Relaxed surfaces of Tb4Pt3Zn (Pmm2)

Miller indices refer to the conventional cell with roughly a = 3.8 Å, b = 4.5 Å, c = 10.7 Å. A slab's termination, or an adsorbate's site, needn't be the most stable one. Unless it was free, the lattice is the bulk crystal's, which may come from another functional.

A (100) slab (9 Pt, 12 Tb and 3 Zn atoms), relaxed in RPBE with the first 12 atoms held:
24
Lattice="4.5355 0 0 0 10.7773 0 0 0 25.0117" pbc="T T F"
Tb 0 10.649 6.511
Tb 2.268 3.201 6.567
Pt 2.268 5.986 6.626
Pt 0 7.879 6.648
Pt 0 2.327 8.165
Zn 2.268 0.695 8.305
Tb 0 5.421 8.333
Tb 2.268 8.35 8.366
Tb 0 0 10.293
Tb 2.268 3.095 10.293
Pt 2.268 5.957 10.293
Pt 0 7.853 10.293
Zn 2.268 0.69 12.2
Pt 0 2.325 12.17
Tb 0 5.433 12.177
Tb 2.268 8.341 12.195
Tb 2.268 3.087 14.08
Tb 0 0.101 14.188
Pt 2.268 5.973 14.248
Pt 0 7.903 14.286
Pt 0 2.371 15.878
Tb 0 5.306 15.863
Tb 2.268 8.427 15.861
Zn 2.268 1.041 16.379

A (100) slab (9 Pt, 12 Tb and 3 Zn atoms), relaxed in RPBE with the first 12 atoms held:
24
Lattice="4.5355 0 0 0 10.7773 0 0 0 25.0117" pbc="T T F"
Zn 2.268 1.023 6.108
Pt 0 2.358 6.608
Tb 0 5.293 6.617
Tb 2.268 8.417 6.626
Pt 2.268 5.964 8.232
Pt 0 7.89 8.2
Tb 0 0.086 8.301
Tb 2.268 3.08 8.401
Zn 2.268 0.702 10.293
Pt 0 2.316 10.293
Tb 0 5.421 10.293
Tb 2.268 8.315 10.293
Pt 0 7.841 12.137
Tb 2.268 3.083 12.224
Pt 2.268 5.954 12.157
Tb 0 10.77 12.225
Tb 0 5.419 14.149
Tb 2.268 8.336 14.112
Zn 2.268 0.683 14.206
Pt 0 2.323 14.341
Pt 0 7.869 15.831
Tb 2.268 3.198 15.937
Pt 2.268 5.983 15.856
Tb 0 10.638 15.992

A (100) slab with O added as an adsorbate (1 O, 18 Pt, 24 Tb and 6 Zn atoms), relaxed in RPBE with the first 24 atoms held:
49
Lattice="9.0709 0 0 0 10.7773 0 0 0 25.0117" pbc="T T F"
Zn 2.268 1.023 6.108
Zn 6.803 1.023 6.108
Pt 0 2.358 6.608
Pt 4.535 2.358 6.608
Tb 0 5.293 6.617
Tb 4.535 5.293 6.617
Tb 2.268 8.417 6.626
Tb 6.803 8.417 6.626
Pt 2.268 5.964 8.232
Pt 6.803 5.964 8.232
Pt 0 7.89 8.2
Pt 4.535 7.89 8.2
Tb 0 0.086 8.301
Tb 4.535 0.086 8.301
Tb 2.268 3.08 8.401
Tb 6.803 3.08 8.401
Zn 2.268 0.702 10.293
Zn 6.803 0.702 10.293
Pt 0 2.316 10.293
Pt 4.535 2.316 10.293
Tb 0 5.421 10.293
Tb 4.535 5.421 10.293
Tb 2.268 8.315 10.293
Tb 6.803 8.315 10.293
Pt 2.268 5.952 12.141
Pt 4.556 7.818 12.141
Pt 9.051 7.818 12.141
Tb 2.268 3.095 12.192
Tb 6.803 3.087 12.233
Pt 6.803 5.957 12.182
Tb 4.588 10.75 12.216
Tb 9.019 10.75 12.216
Zn 2.268 0.665 13.919
Tb 2.268 8.303 14.071
Tb 0.025 5.408 14.188
Tb 4.51 5.408 14.188
Tb 6.803 8.349 14.184
Zn 6.803 0.692 14.308
Pt 4.556 2.311 14.297
Pt 9.05 2.311 14.297
Pt 0.051 7.911 15.835
Pt 4.485 7.911 15.835
Tb 6.803 3.198 15.927
Pt 2.268 5.969 15.882
Pt 6.803 5.98 15.86
Tb 2.268 3.021 15.973
Tb 0.376 10.742 16.116
Tb 4.159 10.742 16.116
O 2.268 0.902 16.816

A (100) slab with O added as an adsorbate (1 O, 18 Pt, 24 Tb and 6 Zn atoms), relaxed in RPBE with the first 24 atoms held:
49
Lattice="9.0709 0 0 0 10.7773 0 0 0 25.0117" pbc="T T F"
Tb 0 10.649 6.511
Tb 4.535 10.649 6.511
Tb 2.268 3.201 6.567
Tb 6.803 3.201 6.567
Pt 2.268 5.986 6.626
Pt 6.803 5.986 6.626
Pt 0 7.879 6.648
Pt 4.535 7.879 6.648
Pt 0 2.327 8.165
Pt 4.535 2.327 8.165
Zn 2.268 0.695 8.305
Zn 6.803 0.695 8.305
Tb 0 5.421 8.333
Tb 4.535 5.421 8.333
Tb 2.268 8.35 8.366
Tb 6.803 8.35 8.366
Tb 0 0 10.293
Tb 4.535 0 10.293
Tb 2.268 3.095 10.293
Tb 6.803 3.095 10.293
Pt 2.268 5.957 10.293
Pt 6.803 5.957 10.293
Pt 0 7.853 10.293
Pt 4.535 7.853 10.293
Pt 0 2.335 12.15
Zn 2.305 0.714 12.208
Zn 6.766 0.714 12.208
Pt 4.535 2.328 12.209
Tb 4.535 5.407 12.182
Tb 0 5.457 12.165
Tb 2.369 8.356 12.205
Tb 6.702 8.356 12.205
Pt 0 8.067 13.844
Tb 2.248 3.092 14.125
Tb 6.823 3.092 14.125
Tb 0 0.198 14.155
Pt 2.261 5.983 14.228
Pt 6.81 5.983 14.228
Tb 4.535 0.041 14.297
Pt 4.535 7.923 14.464
Tb 4.535 5.331 15.844
Pt 4.535 2.382 15.878
Tb 0 5.382 15.943
Pt 0 2.355 15.96
Tb 1.859 8.303 15.973
Tb 7.212 8.303 15.973
Zn 2.256 1.016 16.406
Zn 6.815 1.016 16.406
O 0 7.386 16.888

A (100) slab (18 Pt, 24 Tb and 6 Zn atoms), relaxed in RPBE with the first 24 atoms held:
48
Lattice="9.0709 0 0 0 10.7773 0 0 0 25.0117" pbc="T T F"
Zn 2.268 1.023 6.108
Zn 6.803 1.023 6.108
Pt 0 2.358 6.608
Pt 4.535 2.358 6.608
Tb 0 5.293 6.617
Tb 4.535 5.293 6.617
Tb 2.268 8.417 6.626
Tb 6.803 8.417 6.626
Pt 2.268 5.964 8.232
Pt 6.803 5.964 8.232
Pt 0 7.89 8.2
Pt 4.535 7.89 8.2
Tb 0 0.086 8.301
Tb 4.535 0.086 8.301
Tb 2.268 3.08 8.401
Tb 6.803 3.08 8.401
Zn 2.268 0.702 10.293
Zn 6.803 0.702 10.293
Pt 0 2.316 10.293
Pt 4.535 2.316 10.293
Tb 0 5.421 10.293
Tb 4.535 5.421 10.293
Tb 2.268 8.315 10.293
Tb 6.803 8.315 10.293
Pt 0 7.837 12.133
Pt 4.536 7.837 12.133
Tb 2.268 3.081 12.224
Tb 6.803 3.081 12.224
Pt 2.268 5.954 12.155
Pt 6.803 5.954 12.155
Tb 0 10.767 12.225
Tb 4.536 10.767 12.225
Tb 0 5.416 14.147
Tb 4.536 5.416 14.147
Tb 2.268 8.331 14.111
Tb 6.803 8.331 14.111
Zn 2.268 0.677 14.204
Zn 6.803 0.678 14.205
Pt 0 2.326 14.344
Pt 4.535 2.326 14.344
Pt 0 7.86 15.833
Pt 4.536 7.86 15.833
Tb 2.268 3.198 15.932
Tb 6.803 3.198 15.932
Pt 2.268 5.981 15.857
Pt 6.803 5.982 15.857
Tb 0 10.627 15.989
Tb 4.535 10.627 15.989
